Relaxed crystal structures

Pt5CdSb (P4/mmm), relaxed in r2SCAN:
{"group": "P4/mmm", "cell": {"a": 3.993, "c": 7.654}, "sites": [["Pt", "1a", 0, 0, 0], ["Pt", "4i", 0, 0.5, 0.2664], ["Cd", "1c", 0.5, 0.5, 0], ["Sb", "1b", 0, 0, 0.5]]}

Li2CdSb (F-43m), relaxed in r2SCAN:
{"group": "F-43m", "cell": {"a": 7.002}, "sites": [["Sb", "4a", 0, 0, 0], ["Cd", "4c", 0.25, 0.25, 0.25], ["Li", "4b", 0.5, 0.5, 0.5], ["Li", "4d", 0.75, 0.75, 0.75]]}

CdIn3Sb4 (P-43m), relaxed in r2SCAN:
{"group": "P-43m", "cell": {"a": 6.532}, "sites": [["Cd", "1a", 0, 0, 0], ["In", "3c", 0, 0.5, 0.5], ["Sb", "4e", 0.2481, 0.2481, 0.2481]]}

CdIn3Sb4 (P-43m), relaxed in PBEsol:
{"group": "P-43m", "cell": {"a": 6.487}, "sites": [["Cd", "1a", 0, 0, 0], ["In", "3c", 0, 0.5, 0.5], ["Sb", "4e", 0.2474, 0.2474, 0.2474]]}

CdTl6Sb (Fm-3m), relaxed in r2SCAN:
{"group": "Fm-3m", "cell": {"a": 9.803}, "sites": [["Cd", "4a", 0, 0, 0], ["Sb", "4b", 0.5, 0.5, 0.5], ["Tl", "24d", 0, 0.25, 0.25]]}

Hg6CdSb (I4/mmm), relaxed in r2SCAN:
{"group": "I4/mmm", "cell": {"a": 8.454, "c": 6.061}, "sites": [["Hg", "4c", 0, 0.5, 0], ["Hg", "8h", 0.2474, 0.2474, 0], ["Cd", "2a", 0, 0, 0], ["Sb", "2b", 0, 0, 0.5]]}

Hg7Cd (I4/mmm), no spin, relaxed in r2SCAN:
{"group": "I4/mmm", "cell": {"a": 8.487, "c": 5.993}, "sites": [["Hg", "2a", 0, 0, 0], ["Hg", "4c", 0, 0.5, 0], ["Hg", "8h", 0.2531, 0.2531, 0], ["Cd", "2b", 0, 0, 0.5]]}

CdSb (Immm), relaxed in r2SCAN:
{"group": "Immm", "cell": {"a": 3.202, "b": 5.423, "c": 5.923}, "sites": [["Cd", "2a", 0, 0, 0], ["Sb", "2c", 0.5, 0.5, 0]]}

Nb6CdSb (Pm-3), relaxed in r2SCAN:
{"group": "Pm-3", "cell": {"a": 5.285}, "sites": [["Cd", "1a", 0, 0, 0], ["Sb", "1b", 0.5, 0.5, 0.5], ["Nb", "6f", 0.2535, 0, 0.5]]}

Nb3Sb (Pm-3n), no spin, relaxed in r2SCAN:
{"group": "Pm-3n", "cell": {"a": 5.28}, "sites": [["Nb", "6c", 0.25, 0, 0.5], ["Sb", "2a", 0, 0, 0]]}

CdTlSb (P4/nmm), relaxed in r2SCAN:
{"group": "P4/nmm", "origin": 2, "cell": {"a": 4.734, "c": 8.15}, "sites": [["Cd", "2a", 0.75, 0.25, 0], ["Sb", "2c", 0.25, 0.25, 0.2209], ["Tl", "2c", 0.25, 0.25, 0.6455]]}

CdTlPbSb (P4/nmm), relaxed in r2SCAN:
{"group": "P4/nmm", "origin": 2, "cell": {"a": 4.498, "c": 12.008}, "sites": [["Cd", "2a", 0.75, 0.25, 0], ["Pb", "2b", 0.75, 0.25, 0.5], ["Sb", "2c", 0.25, 0.25, 0.1617], ["Tl", "2c", 0.25, 0.25, 0.7317]]}

AuCdSb (F-43m), relaxed in PBEsol:
{"group": "F-43m", "cell": {"a": 6.553}, "sites": [["Sb", "4a", 0, 0, 0], ["Au", "4c", 0.25, 0.25, 0.25], ["Cd", "4b", 0.5, 0.5, 0.5]]}

BaCdSb2 (I4/mmm), relaxed in r2SCAN:
{"group": "I4/mmm", "cell": {"a": 4.575, "c": 24.822}, "sites": [["Ba", "4e", 0, 0, 0.1116], ["Cd", "4d", 0, 0.5, 0.25], ["Sb", "4c", 0, 0.5, 0], ["Sb", "4e", 0, 0, 0.3243]]}
